Relaxed point defects in N2S3O (Cc)

Each is one defect in a periodic cell, named by the atoms that it adds and removes. Nearby atoms may have rearranged, and its site needn't be the most stable one. Unless it was free, the lattice is the bulk crystal's, which may come from another functional.

One N vacancy (N19O10S30, charge +1), loosely relaxed in r2SCAN+rVV10:
59
Lattice="-6.9444 -4.511 6.4161 -8.2494 -4.511 -6.2403 3.146 -9.0221 -6.3721" pbc="T T T"
N -6.785 -14.565 -9.463
S -3.397 -11.296 -8.523
O -7.856 -9.35 -7.502
O -0.264 -9.201 -7.544
S -3.048 -7.847 -6.969
S -6.954 -12.591 -6.808
N -9.906 -15.458 -6.677
N -6.32 -11.16 -6.592
S -7.286 -9.885 -6.25
S 0.337 -9.775 -6.317
N -4.454 -8.027 -6.314
N -8.386 -12.587 -6.171
S -10.531 -16.771 -6.145
S -10.952 -14.227 -5.988
S -1.203 -11.268 -5.589
S -5.088 -6.795 -5.484
S -8.903 -11.242 -5.429
S -12.241 -15.993 -5.332
O -1.831 -8.822 -4.396
O -9.458 -8.832 -4.282
O -5.756 -4.195 -4.292
O -5.58 -13.367 -4.15
S -0.71 -5.593 -3.961
S -4.597 -10.096 -3.766
N -0.17 -7.049 -3.655
S -8.489 -5.605 -3.685
S -8.355 -14.589 -3.562
N -11.587 -11.644 -3.387
N -3.991 -11.516 -3.405
N -7.887 -7.04 -3.398
N -2.12 -5.443 -3.307
S -1.206 -8.223 -3.199
N -6.023 -10.002 -3.131
S -12.576 -12.891 -3.039
S -4.99 -12.726 -2.957
S -8.896 -8.271 -3.035
S -5.075 -3.695 -3.033
N -9.768 -14.523 -2.9
S -2.72 -6.683 -2.467
S -6.594 -11.261 -2.294
S -10.506 -6.837 -2.317
O -7.174 -4.642 -1.119
O -11.236 -9.165 -0.985
O -3.289 -9.018 -0.868
S -6.197 -7.888 -0.583
S -2.315 -3.398 -0.646
N -1.766 -1.939 -0.356
N -9.491 -10.886 -0.261
N -5.604 -6.452 -0.269
N -7.64 -7.961 0.007
N -3.741 -3.507 -0.02
S -6.614 -5.234 0.122
S -10.556 -9.74 0.199
S -8.219 -6.683 0.807
O -4.789 -8.997 1.926
S -3.946 -5.696 2.566
N -10.961 -7.053 2.988
N -5.404 -5.673 3.113
S -5.986 -6.985 3.849

One N vacancy (N19O10S30, charge -1), loosely relaxed in r2SCAN+rVV10:
59
Lattice="-6.9444 -4.511 6.4161 -8.2494 -4.511 -6.2403 3.146 -9.0221 -6.3721" pbc="T T T"
S -3.499 -11.325 -8.669
O -7.86 -9.236 -7.406
O -0.283 -9.207 -7.346
S -6.821 -12.479 -6.954
S -3.06 -7.904 -6.888
S -11.034 -16.852 -6.796
N -6.234 -11.037 -6.643
N -8.231 -12.582 -6.295
S -7.245 -9.833 -6.202
N -4.47 -7.971 -6.223
S 0.292 -9.793 -6.115
S -8.794 -11.322 -5.461
S -1.313 -11.295 -5.48
S -5.017 -6.672 -5.431
O -5.832 -13.452 -4.198
O -9.357 -8.959 -4.185
O -1.992 -8.834 -4.225
S -0.447 -5.784 -4.166
O -5.478 -4.287 -4.219
S -4.653 -10.238 -3.815
N -0.084 -7.255 -3.709
S -8.184 -5.756 -3.662
S -8.484 -14.525 -3.643
N -4.103 -11.71 -3.595
N -1.791 -5.38 -3.485
N -11.56 -11.513 -3.277
N -7.723 -7.233 -3.296
N -9.931 -14.538 -3.057
S -5.08 -12.883 -3.052
S -1.244 -8.224 -3.1
N -9.645 -5.592 -3.136
N -6 -10.105 -3.02
S -4.957 -3.672 -2.986
S -12.598 -12.712 -2.887
S -8.813 -8.382 -2.933
S -2.498 -6.444 -2.501
S -10.345 -6.813 -2.342
S -6.503 -11.356 -2.135
N -2.527 -10.798 -0.989
O -11.032 -9.182 -1.038
O -3.155 -8.343 -0.959
O -7.217 -4.647 -1.018
S -6.087 -7.831 -0.538
S -2.402 -3.414 -0.497
S -3.413 -9.665 -0.324
N -9.412 -10.966 -0.231
N -5.569 -6.377 -0.183
N -1.831 -1.982 -0.153
N -7.522 -7.989 0.053
N -3.849 -3.532 0.079
S -10.415 -9.739 0.181
S -6.638 -5.221 0.218
S -4.312 -12.33 0.729
S -8.169 -6.761 0.882
O -4.956 -8.741 2.129
S -3.893 -5.567 2.625
N -10.96 -6.907 3.06
N -5.315 -5.456 3.258
S -5.899 -6.707 4.097

One S vacancy (N20O10S29, charge -2), loosely relaxed in r2SCAN+rVV10:
59
Lattice="-6.9444 -4.511 6.4161 -8.2494 -4.511 -6.2403 3.146 -9.0221 -6.3721" pbc="T T T"
N -6.695 -14.512 -9.257
S -3.461 -11.277 -9.045
O -7.774 -9.213 -7.577
O -0.306 -9.026 -7.375
S -3.079 -8.064 -7.034
S -6.949 -12.464 -6.673
N -6.334 -11.011 -6.495
N -4.513 -8.093 -6.405
S -7.315 -9.735 -6.268
N -8.425 -12.426 -6.177
S 0.388 -9.635 -6.229
N -9.383 -15.798 -5.799
S -10.639 -16.794 -5.59
S -9.01 -11.066 -5.552
S -1.056 -11.289 -5.536
S -5.025 -6.848 -5.511
S -8.534 -15.191 -4.533
O -5.476 -13.405 -4.267
O -9.512 -8.677 -4.274
O -1.831 -9.02 -4.242
S -4.658 -10.057 -3.844
O -5.595 -4.945 -3.761
S -0.84 -5.829 -3.709
S -8.428 -5.521 -3.556
N -11.667 -11.473 -3.509
N -9.594 -14.617 -3.423
N -4.086 -11.462 -3.365
N -6.16 -9.986 -3.373
N -7.85 -6.992 -3.362
N -0.241 -7.255 -3.337
S -12.65 -12.704 -3.073
N -2.286 -5.759 -3.114
S -5.09 -12.693 -3.028
S -1.271 -8.468 -2.984
S -8.866 -8.21 -3.024
S -4.91 -3.912 -2.913
S -6.839 -11.28 -2.673
S -2.863 -7.023 -2.293
S -10.383 -6.801 -2.11
O -10.925 -9.325 -1.03
O -3.308 -9.294 -0.946
O -7.405 -4.693 -0.944
S -2.19 -3.175 -0.79
S -6.266 -7.91 -0.66
S -4.281 -10.369 -0.595
N -5.666 -6.471 -0.369
N -1.686 -1.725 -0.367
N -9.379 -11.17 -0.227
N -3.559 -3.423 -0.082
N -3.738 -11.666 0.084
N -7.602 -8.046 0.143
S -10.35 -9.932 0.19
S -6.647 -5.287 0.171
S -8.089 -6.804 1.06
O -5.136 -8.711 2.007
S -3.994 -5.494 2.587
N -10.947 -7.386 2.72
N -5.339 -5.411 3.377
S -5.86 -6.724 4.157

One S vacancy (N20O10S29, charge -1, atomic moments summing to 0.6 μB), loosely relaxed in r2SCAN+rVV10:
59
Lattice="-6.9444 -4.511 6.4161 -8.2494 -4.511 -6.2403 3.146 -9.0221 -6.3721" pbc="T T T"
N -6.74 -14.576 -9.274
S -3.492 -11.286 -9.076
O -7.83 -9.265 -7.518
O -0.269 -9 -7.359
S -3.06 -8.068 -7.061
S -6.94 -12.49 -6.733
N -6.321 -11.043 -6.502
N -4.47 -8.16 -6.394
N -8.394 -12.485 -6.176
S -7.316 -9.786 -6.23
S 0.394 -9.607 -6.191
N -9.328 -15.817 -5.838
S -10.596 -16.813 -5.658
S -8.975 -11.154 -5.488
S -1.094 -11.217 -5.524
S -5.002 -6.927 -5.496
S -8.495 -15.242 -4.559
O -9.54 -8.744 -4.27
O -5.592 -13.469 -4.215
O -1.905 -8.975 -4.177
S -4.663 -10.143 -3.832
S -0.809 -5.782 -3.778
O -5.579 -4.951 -3.793
S -8.469 -5.593 -3.556
N -9.675 -14.671 -3.508
N -4.084 -11.571 -3.481
N -11.706 -11.459 -3.52
N -0.229 -7.22 -3.449
N -7.886 -7.056 -3.352
N -6.125 -10.053 -3.284
S -12.669 -12.71 -3.099
N -2.214 -5.656 -3.111
S -5.087 -12.774 -3.016
S -1.254 -8.399 -2.977
S -8.913 -8.273 -3.014
S -4.924 -3.94 -2.909
S -6.751 -11.309 -2.49
S -2.775 -6.891 -2.239
S -10.455 -6.862 -2.143
O -11.011 -9.365 -1.027
O -7.421 -4.58 -0.946
O -3.172 -9.172 -0.724
S -6.166 -7.738 -0.744
S -2.222 -3.159 -0.728
S -4.166 -10.251 -0.48
N -5.639 -6.292 -0.387
N -9.385 -11.161 -0.274
N -1.691 -1.717 -0.317
N -3.613 -3.371 -0.06
N -7.51 -7.982 0.009
N -3.698 -11.612 0.065
S -10.386 -9.954 0.173
S -6.685 -5.174 0.182
S -8.096 -6.8 0.944
O -5.149 -8.693 1.965
S -4.061 -5.492 2.581
N -10.962 -7.39 2.75
N -5.407 -5.439 3.369
S -5.901 -6.768 4.139

One S vacancy (N20O10S29, charge +1, atomic moments summing to 0.7 μB), loosely relaxed in r2SCAN+rVV10:
59
Lattice="-6.9444 -4.511 6.4161 -8.2494 -4.511 -6.2403 3.146 -9.0221 -6.3721" pbc="T T T"
N -6.782 -14.633 -9.475
O -0.285 -9.207 -7.565
O -7.866 -9.281 -7.395
S -3.092 -7.994 -6.96
S -10.628 -16.897 -6.91
S -6.705 -12.531 -6.917
N -10.073 -15.433 -6.746
N -6.203 -11.057 -6.686
S 0.295 -9.757 -6.314
N -4.5 -8.077 -6.287
N -8.114 -12.686 -6.248
S -7.242 -9.885 -6.201
S -8.753 -11.44 -5.454
S -1.269 -11.197 -5.527
S -5.067 -6.804 -5.478
O -5.567 -13.309 -4.268
O -9.365 -8.946 -4.259
O -1.817 -8.794 -4.284
O -5.773 -4.224 -4.198
S -0.717 -5.545 -3.865
S -4.546 -10.092 -3.7
S -8.479 -5.648 -3.69
N -0.169 -7 -3.585
N -9.881 -14.253 -3.525
S -8.484 -14.668 -3.423
N -11.616 -11.535 -3.406
N -3.979 -11.536 -3.378
N -7.862 -7.076 -3.408
N -2.117 -5.419 -3.185
N -5.996 -10.002 -3.129
S -1.192 -8.176 -3.099
S -12.584 -12.783 -2.994
S -5.019 -12.742 -3.019
S -8.846 -8.325 -3.022
S -4.986 -4.036 -2.984
N -4.468 -2.644 -2.666
S -6.61 -11.274 -2.346
S -10.491 -6.918 -2.338
S -2.7 -6.668 -2.339
O -7.033 -4.589 -1.155
O -3.404 -9.046 -1.125
O -11.065 -9.263 -1.032
S -6.164 -7.891 -0.586
S -2.359 -3.43 -0.458
N -9.443 -11.063 -0.26
N -5.554 -6.462 -0.288
N -1.818 -1.95 -0.294
S -2.781 -9.709 0.037
N -7.615 -7.937 -0.01
N -3.761 -12.473 0.068
S -6.536 -5.215 0.092
S -10.439 -9.851 0.17
N -3.794 -3.494 0.152
S -8.194 -6.642 0.765
S -4.312 -11.186 0.858
O -4.918 -8.852 2.017
S -3.984 -5.589 2.598
N -5.411 -5.553 3.24
S -5.949 -6.86 4.019

One O vacancy (N20O9S30, charge +2), loosely relaxed in r2SCAN+rVV10:
59
Lattice="-6.9444 -4.511 6.4161 -8.2494 -4.511 -6.2403 3.146 -9.0221 -6.3721" pbc="T T T"
N -6.577 -14.506 -9.648
S -3.022 -11.203 -8.18
O -0.217 -9.312 -7.626
O -7.999 -9.257 -7.385
S -6.73 -12.435 -7.073
S -10.768 -17.096 -6.864
N -6.215 -10.971 -6.752
S -3.141 -7.69 -6.782
N -10.06 -15.734 -6.438
N -8.106 -12.65 -6.369
S 0.266 -9.796 -6.325
S -7.28 -9.84 -6.233
N -4.578 -7.732 -6.174
S -11.003 -14.454 -6.058
S -1.408 -11.239 -5.601
S -8.717 -11.442 -5.489
S -5.153 -6.393 -5.479
O -9.447 -8.902 -4.362
O -1.864 -8.817 -4.431
O -5.798 -13.349 -4.335
S -8.393 -14.615 -3.757
S -4.687 -10.098 -3.815
S -8.251 -5.672 -3.77
S -0.936 -5.531 -3.777
N -4.113 -11.566 -3.633
S -12.172 -10.267 -3.563
N -0.314 -6.974 -3.609
N -7.802 -7.158 -3.469
S -5.095 -12.777 -3.159
N -11.633 -11.719 -3.227
S -1.264 -8.239 -3.203
N -6.056 -10.011 -3.068
S -8.915 -8.291 -3.112
N -2.34 -5.527 -3.086
S -12.7 -12.907 -2.876
N -9.602 -14.52 -2.741
S -4.687 -3.562 -2.573
S -10.452 -6.718 -2.53
S -6.6 -11.307 -2.28
S -2.833 -6.871 -2.325
O -11.046 -9.005 -1.138
O -6.636 -4.551 -1.112
O -3.282 -9.317 -1.041
S -6.053 -7.932 -0.48
S -2.354 -3.511 -0.284
N -9.483 -10.756 -0.158
N -7.587 -7.902 -0.199
N -1.857 -2.038 -0.241
N -5.455 -6.525 -0.058
N -3.957 -12.58 0.004
S -10.484 -9.503 0.133
S -6.434 -5.258 0.201
N -3.872 -3.547 0.192
S -8.229 -6.585 0.482
S -4.45 -11.299 0.851
O -4.985 -8.975 2.112
N -10.975 -7.063 2.81
N -5.382 -5.638 3.215
S -6.033 -6.897 3.99

One O vacancy (N20O9S30, charge -2), loosely relaxed in r2SCAN+rVV10:
59
Lattice="-6.9444 -4.511 6.4161 -8.2494 -4.511 -6.2403 3.146 -9.0221 -6.3721" pbc="T T T"
N -6.426 -14.338 -9.584
S -3.399 -11.27 -8.757
O -0.435 -9.165 -7.505
O -7.848 -9.256 -7.433
S -10.768 -17.055 -6.845
S -6.945 -12.495 -6.81
S -3.35 -7.729 -6.811
N -6.282 -11.062 -6.572
N -10.067 -15.685 -6.379
S 0.218 -9.801 -6.336
S -7.241 -9.799 -6.197
N -8.347 -12.495 -6.101
N -4.762 -7.53 -6.092
S -11.027 -14.443 -6.004
S -1.248 -11.409 -5.685
S -8.827 -11.148 -5.33
S -5.052 -6.115 -5.348
O -5.561 -13.355 -4.261
O -1.884 -9.004 -4.274
O -9.428 -8.67 -4.275
S -8.17 -5.51 -3.898
S -4.639 -10.085 -3.761
S -0.979 -5.728 -3.792
S -8.118 -14.975 -3.749
N -4.007 -11.518 -3.466
N -0.3 -7.152 -3.528
N -7.668 -6.985 -3.523
N -11.583 -11.565 -3.366
N -3.958 -2.941 -3.432
N -9.562 -14.661 -3.228
N -6.052 -10.043 -3.083
S -1.229 -8.404 -3.09
S -8.748 -8.106 -3.085
N -2.365 -5.719 -3.052
S -4.974 -12.752 -3.045
S -5.221 -3.929 -3.013
S -12.574 -12.776 -2.932
S -6.573 -11.342 -2.267
S -10.189 -6.536 -2.344
S -2.814 -7.037 -2.22
O -10.879 -8.982 -1.16
O -7.305 -4.742 -1.069
O -3.403 -9.371 -0.99
S -2.367 -3.336 -0.898
S -6.051 -7.882 -0.584
N -1.861 -1.888 -0.45
N -5.542 -6.406 -0.266
N -9.458 -10.871 -0.166
N -3.753 -3.576 -0.199
N -3.967 -12.559 0.043
S -10.28 -9.511 0.093
N -7.46 -8.044 0.085
S -6.618 -5.258 0.134
S -8.074 -6.803 0.919
S -4.423 -11.31 0.966
O -4.961 -8.859 2.112
S -3.954 -5.622 2.542
N -5.37 -5.56 3.216
S -5.893 -6.833 4.07

One O vacancy (N20O9S30, charge +1, atomic moments summing to 0.7 μB), loosely relaxed in r2SCAN+rVV10:
59
Lattice="-6.9444 -4.511 6.4161 -8.2494 -4.511 -6.2403 3.146 -9.0221 -6.3721" pbc="T T T"
N -6.49 -14.51 -9.646
S -3.385 -11.273 -8.528
O -0.291 -9.443 -7.653
O -7.913 -9.212 -7.382
S -6.758 -12.427 -7.047
S -10.704 -17.038 -6.891
S -3.143 -7.761 -6.808
N -6.205 -10.978 -6.727
N -10.05 -15.632 -6.531
N -8.146 -12.583 -6.35
S 0.269 -9.858 -6.342
S -7.237 -9.814 -6.215
S -11.023 -14.383 -6.129
N -4.557 -7.779 -6.147
S -8.723 -11.356 -5.471
S -1.311 -11.245 -5.511
S -5.073 -6.44 -5.403
O -5.752 -13.346 -4.351
O -1.899 -8.766 -4.393
O -9.311 -8.936 -4.196
S -8.462 -14.602 -3.768
S -8.175 -5.694 -3.779
S -0.887 -5.526 -3.773
S -4.717 -10.135 -3.7
S -12.125 -10.201 -3.612
N -0.283 -6.976 -3.579
N -4.113 -11.59 -3.514
N -7.699 -7.146 -3.379
N -11.59 -11.651 -3.267
S -1.263 -8.218 -3.174
S -5.102 -12.827 -3.124
N -2.289 -5.487 -3.081
N -6.114 -10.095 -3.001
S -8.797 -8.284 -2.973
N -9.784 -14.515 -2.931
S -12.657 -12.83 -2.893
S -4.995 -3.615 -2.824
S -10.352 -6.697 -2.476
S -6.654 -11.42 -2.252
S -2.816 -6.812 -2.313
O -6.889 -4.625 -1.163
O -3.349 -9.269 -1.105
O -11.021 -9.037 -1.073
S -6.069 -7.911 -0.472
S -2.376 -3.539 -0.35
N -9.454 -10.837 -0.193
N -1.823 -2.061 -0.203
N -5.49 -6.473 -0.131
N -3.877 -12.565 0.004
N -7.563 -7.943 -0.034
S -6.507 -5.237 0.146
S -10.416 -9.57 0.163
N -3.838 -3.568 0.206
S -8.2 -6.628 0.658
S -4.404 -11.287 0.835
O -4.945 -8.915 2.104
N -11.104 -7.067 2.709
N -5.33 -5.569 3.175
S -5.981 -6.821 3.965

One O vacancy (N20O9S30, charge -1, atomic moments summing to 0.6 μB), loosely relaxed in r2SCAN+rVV10:
59
Lattice="-6.9444 -4.511 6.4161 -8.2494 -4.511 -6.2403 3.146 -9.0221 -6.3721" pbc="T T T"
N -6.456 -14.42 -9.591
S -3.51 -11.251 -8.602
O -0.347 -9.245 -7.621
O -7.814 -9.278 -7.447
S -10.657 -17.037 -6.786
S -6.872 -12.497 -6.835
S -3.339 -7.766 -6.841
N -6.245 -11.063 -6.569
N -10.009 -15.622 -6.384
S 0.249 -9.775 -6.366
N -8.289 -12.531 -6.176
S -7.231 -9.816 -6.201
S -11.008 -14.391 -6.052
N -4.744 -7.611 -6.098
S -1.258 -11.385 -5.756
S -8.823 -11.219 -5.398
S -5.054 -6.205 -5.342
O -5.6 -13.374 -4.261
O -1.892 -8.979 -4.282
O -9.405 -8.778 -4.248
S -0.92 -5.707 -3.824
S -8.186 -5.597 -3.846
S -8.332 -14.875 -3.714
S -4.624 -10.109 -3.727
N -0.282 -7.141 -3.562
N -4.167 -2.845 -3.594
N -7.695 -7.063 -3.484
N -4.029 -11.552 -3.448
N -11.592 -11.533 -3.37
N -6.05 -10.048 -3.093
S -1.237 -8.375 -3.104
N -2.299 -5.654 -3.083
N -9.695 -14.584 -3.041
S -12.583 -12.759 -2.969
S -5.025 -12.775 -3.036
S -8.784 -8.191 -3.043
S -5.265 -3.851 -2.874
S -10.263 -6.614 -2.381
S -6.619 -11.342 -2.306
S -2.79 -6.957 -2.253
O -3.351 -9.335 -1.059
O -10.905 -9.01 -1.128
O -7.254 -4.705 -1.062
S -2.246 -3.325 -0.786
S -6.069 -7.875 -0.57
N -5.544 -6.41 -0.263
N -1.781 -1.865 -0.314
N -9.463 -10.904 -0.167
N -3.697 -3.546 -0.211
N -3.867 -12.55 0.063
S -10.294 -9.556 0.114
N -7.485 -8.019 0.071
S -6.607 -5.253 0.155
S -4.394 -11.271 0.901
S -8.105 -6.774 0.892
O -4.945 -8.818 2.048
S -3.967 -5.588 2.576
N -5.392 -5.545 3.229
S -5.913 -6.842 4.047

One interstitial N atom (N21O10S30, charge +1), loosely relaxed in r2SCAN+rVV10:
61
Lattice="-6.9444 -4.511 6.4161 -8.2494 -4.511 -6.2403 3.146 -9.0221 -6.3721" pbc="T T T"
N -6.762 -14.502 -9.367
S -3.546 -11.413 -8.761
O -8.078 -9.281 -7.245
S -2.983 -7.977 -6.97
S -10.599 -17.056 -6.792
S -6.679 -12.227 -6.715
N -10.031 -15.589 -6.581
N -6.148 -10.762 -6.627
S 0.327 -9.742 -6.356
N -4.374 -8.076 -6.264
S -7.17 -9.552 -6.124
N -7.919 -12.447 -5.807
S -1.276 -11.147 -5.593
S -4.944 -6.796 -5.453
S -8.558 -11.156 -4.95
O -9.466 -8.75 -4.261
O -5.658 -4.448 -4.295
O -5.534 -13.714 -4.161
O -1.722 -8.809 -4.247
S -0.737 -5.603 -3.774
S -8.402 -14.779 -3.687
S -4.496 -10.222 -3.733
N -4.085 -11.719 -3.633
S -8.488 -5.522 -3.641
N -11.641 -11.537 -3.409
N -8.243 -11.403 -3.386
N -6.004 -9.992 -3.366
N -7.883 -6.967 -3.395
N -0.125 -7.022 -3.407
N -4.061 -2.693 -3.402
N -2.167 -5.523 -3.151
N -9.858 -14.663 -3.136
S -12.618 -12.795 -3.064
S -5.103 -12.873 -3.044
S -8.888 -8.195 -3.011
S -1.141 -8.238 -3.015
S -5.116 -3.882 -3.04
S -6.847 -11.198 -2.626
S -2.73 -6.792 -2.329
S -10.458 -6.795 -2.231
O -3.384 -9.374 -1.356
O -7.186 -13.662 -1.176
O -11.017 -9.258 -1.044
O -7.355 -4.717 -0.978
S -6.061 -7.9 -0.769
S -2.463 -3.398 -0.638
N -5.573 -6.441 -0.398
N -1.843 -1.961 -0.393
N -9.355 -11.035 -0.294
S -2.822 -9.86 -0.065
N -7.434 -8.137 -0.07
N -3.809 -12.578 -0.001
N -3.884 -3.437 0.003
S -10.365 -9.833 0.154
S -6.64 -5.346 0.157
S -4.427 -11.254 0.694
S -8.071 -6.973 0.841
O -4.94 -8.826 1.926
S -4.008 -5.585 2.605
N -5.437 -5.555 3.238
S -5.98 -6.883 3.984

One interstitial N atom (N21O10S30, charge +3), loosely relaxed in r2SCAN+rVV10:
61
Lattice="-6.9444 -4.511 6.4161 -8.2494 -4.511 -6.2403 3.146 -9.0221 -6.3721" pbc="T T T"
N -6.6 -14.39 -9.232
S -3.372 -11.206 -8.79
O -0.726 -9.318 -7.35
O -7.87 -9.133 -7.337
S -10.439 -16.749 -6.931
S -6.775 -12.306 -6.784
S -3.345 -8.094 -6.792
N -9.99 -15.259 -6.685
N -6.259 -10.86 -6.39
N -8.267 -12.425 -6.33
S 0.305 -9.319 -6.326
N -4.785 -7.922 -6.178
S -7.352 -9.701 -6.062
S -8.97 -11.187 -5.582
S -5.161 -6.554 -5.422
O -5.499 -13.404 -4.376
O -1.557 -9.101 -4.366
O -5.488 -4.175 -4.394
O -9.544 -8.721 -4.198
S -8.379 -14.438 -3.826
S -0.647 -5.693 -3.784
S -4.489 -10.148 -3.707
N -7.847 -6.921 -3.551
S -8.394 -5.442 -3.647
N -0.148 -7.162 -3.523
N -3.976 -11.613 -3.399
N -2.141 -5.567 -3.322
N -9.794 -14.412 -3.158
N -5.969 -10.027 -3.228
S -4.891 -3.58 -3.177
S -5.046 -12.805 -3.101
N -11.663 -11.664 -3.099
S -1.188 -8.366 -3.135
S -12.705 -12.934 -3.009
S -12.114 -10.175 -2.992
S -8.824 -8.143 -3.045
S -2.859 -6.833 -2.647
S -6.67 -11.299 -2.532
S -10.275 -6.682 -2.094
O -3.482 -9.049 -1.177
O -7.089 -4.586 -1.063
O -10.766 -9.185 -0.966
S -6.254 -8.075 -0.681
N -5.637 -6.627 -0.702
S -2.326 -3.092 -0.468
N -9.502 -11.251 -0.161
N -3.602 -12.445 -0.056
S -6.508 -5.438 -0.057
N -3.668 -3.742 -0.08
S -2.831 -9.626 0.022
N -7.551 -8.058 0.201
S -10.325 -9.908 0.256
N -2.12 -1.635 0.288
S -4.271 -11.209 0.745
S -8.012 -6.698 0.931
S -4.878 -3.341 0.868
N -5.699 -4.735 1.07
O -4.924 -8.723 1.871
N -10.881 -6.839 2.808
N -5.388 -5.648 3.746
S -6.138 -7.006 4.053

One interstitial N atom (N21O10S30, charge -1), loosely relaxed in r2SCAN+rVV10:
61
Lattice="-6.9444 -4.511 6.4161 -8.2494 -4.511 -6.2403 3.146 -9.0221 -6.3721" pbc="T T T"
N -6.636 -14.517 -9.401
S -3.432 -11.413 -8.523
O -0.34 -9.253 -7.456
O -7.801 -9.114 -7.409
S -10.135 -16.595 -7.139
S -6.778 -12.351 -6.915
S -2.992 -8.069 -6.804
N -6.202 -10.91 -6.594
N -8.21 -12.446 -6.314
N -4.468 -8.029 -6.299
N -9.934 -15.226 -6.231
S 0.327 -9.776 -6.244
S -7.224 -9.707 -6.183
S -5.019 -6.697 -5.57
S -1.17 -11.353 -5.495
S -8.802 -11.187 -5.493
O -5.747 -13.422 -4.392
O -1.877 -8.999 -4.212
O -9.353 -8.784 -4.249
O -5.725 -4.44 -4.2
S -8.695 -14.636 -3.837
S -4.684 -10.189 -3.752
S -0.761 -5.774 -3.731
S -8.397 -5.524 -3.749
N -4.132 -11.655 -3.572
S -12.071 -10.079 -3.646
N -7.758 -6.956 -3.502
N -0.232 -7.231 -3.419
N -11.564 -11.55 -3.34
S -5.143 -12.868 -3.157
N -6.098 -10.108 -3.102
S -8.705 -8.202 -3.053
N -2.188 -5.633 -3.114
S -5.035 -3.764 -3.082
N -9.981 -14.6 -2.964
S -1.286 -8.408 -2.991
S -12.667 -12.67 -2.893
S -6.672 -11.413 -2.333
S -2.822 -6.893 -2.314
S -10.268 -6.798 -2.209
O -3.464 -9.329 -1.246
O -10.643 -9.327 -1.113
O -7.21 -4.813 -1.029
S -2.305 -3.368 -0.661
N -3.313 -12.845 -0.637
S -6.128 -8.03 -0.529
N -5.557 -6.577 -0.252
N -1.764 -1.92 -0.311
N -9.278 -11.174 -0.06
N -4.335 -12.501 0.006
N -3.71 -3.547 -0.001
S -2.921 -9.691 0.109
N -7.536 -8.127 0.136
S -10.234 -9.879 0.192
S -6.574 -5.379 0.18
S -4.508 -11.011 0.929
S -8.116 -6.855 0.949
O -5.149 -8.632 2.157
N -11.12 -7.005 2.772
N -5.203 -5.369 3.297
S -5.818 -6.583 4.164

One interstitial N atom (N21O10S30, charge -3), loosely relaxed in r2SCAN+rVV10:
61
Lattice="-6.9444 -4.511 6.4161 -8.2494 -4.511 -6.2403 3.146 -9.0221 -6.3721" pbc="T T T"
N -6.656 -14.528 -9.455
S -3.634 -11.56 -8.586
O -7.922 -9.257 -7.384
O -0.283 -9.048 -7.407
S -3.029 -7.851 -7.136
S -10.513 -16.998 -6.967
S -6.982 -12.512 -6.916
N -6.307 -11.088 -6.667
N -9.915 -15.562 -6.573
N -4.389 -8.012 -6.377
S 0.392 -9.69 -6.256
S -10.948 -14.361 -6.219
N -8.355 -12.514 -6.15
S -7.231 -9.832 -6.213
S -1.066 -11.273 -5.525
S -4.926 -6.787 -5.455
S -8.781 -11.211 -5.284
O -1.843 -8.83 -4.334
O -9.281 -8.742 -4.229
O -5.628 -4.426 -4.208
O -6.081 -13.098 -4.112
S -4.581 -10.106 -3.921
S -0.758 -5.608 -3.872
S -8.394 -5.522 -3.78
S -12.026 -10.169 -3.694
S -8.626 -14.74 -3.592
N -4.112 -11.585 -3.555
N -0.166 -7.069 -3.601
N -7.71 -6.925 -3.47
N -11.58 -11.676 -3.198
N -4.144 -2.602 -3.249
N -5.901 -9.83 -3.117
S -1.16 -8.268 -3.145
N -2.136 -5.53 -3.117
N -10.079 -14.762 -2.989
S -12.644 -12.837 -2.951
S -5.214 -12.641 -3.01
S -8.65 -8.164 -3.018
S -5.104 -3.869 -2.936
S -2.642 -6.814 -2.266
S -10.237 -6.787 -2.2
S -6.475 -10.97 -2.132
O -3.265 -9.287 -1.226
O -7.477 -4.84 -1.054
O -10.96 -9.1 -0.861
S -2.235 -3.248 -0.781
S -6.391 -7.868 -0.486
N -1.714 -1.792 -0.399
N -9.34 -10.964 -0.275
N -3.713 -12.555 -0.116
N -5.649 -6.435 -0.108
N -3.599 -3.456 -0.041
N -7.926 -7.753 0.128
S -6.563 -5.161 0.107
S -10.306 -9.783 0.273
S -4.273 -11.295 0.724
S -8.254 -6.632 1.222
O -4.768 -9.095 2.063
N -7.654 -6.839 2.787
N -5.353 -5.479 2.784
S -6.252 -6.616 3.496

One interstitial N atom (N21O10S30, charge +2, atomic moments summing to 0.7 μB), loosely relaxed in r2SCAN+rVV10:
61
Lattice="-6.9444 -4.511 6.4161 -8.2494 -4.511 -6.2403 3.146 -9.0221 -6.3721" pbc="T T T"
N -6.606 -14.404 -9.258
S -3.368 -11.197 -8.773
O -7.892 -9.166 -7.373
O -0.707 -9.263 -7.336
S -10.47 -16.74 -6.909
S -6.811 -12.34 -6.806
S -3.298 -8.054 -6.78
N -10.007 -15.258 -6.624
N -6.274 -10.891 -6.446
N -8.283 -12.452 -6.299
S 0.291 -9.273 -6.284
N -4.74 -7.921 -6.182
S -7.354 -9.723 -6.101
S -8.948 -11.199 -5.53
S -5.164 -6.554 -5.443
O -5.495 -13.375 -4.395
O -1.521 -9.062 -4.409
O -5.506 -4.163 -4.376
O -9.525 -8.697 -4.245
S -8.377 -14.449 -3.826
S -0.64 -5.721 -3.796
S -4.487 -10.138 -3.728
S -8.397 -5.454 -3.655
N -0.105 -7.173 -3.471
N -7.833 -6.928 -3.529
N -3.966 -11.599 -3.405
N -2.131 -5.628 -3.344
N -9.786 -14.412 -3.153
N -5.965 -10.027 -3.249
S -4.898 -3.581 -3.16
S -5.029 -12.798 -3.114
N -11.648 -11.649 -3.119
S -1.139 -8.391 -3.135
S -8.818 -8.153 -3.067
S -12.692 -12.909 -2.958
S -12.102 -10.158 -3.048
S -2.812 -6.903 -2.627
S -6.66 -11.299 -2.54
S -10.289 -6.704 -2.131
O -3.515 -9.108 -1.202
O -7.083 -4.597 -1.064
O -10.829 -9.202 -1.008
S -6.296 -8.109 -0.668
N -5.667 -6.666 -0.703
S -2.344 -3.036 -0.479
N -9.493 -11.186 -0.15
S -6.512 -5.461 -0.06
N -3.667 -3.741 -0.116
N -3.639 -12.431 -0.047
S -2.867 -9.622 0.027
S -10.361 -9.864 0.243
N -7.582 -8.071 0.223
N -2.125 -1.59 0.294
S -4.312 -11.197 0.762
S -4.881 -3.355 0.845
S -8.019 -6.7 0.951
N -5.674 -4.753 1.048
O -4.962 -8.73 1.948
N -10.877 -6.847 2.838
N -5.342 -5.609 3.741
S -6.066 -6.962 4.149
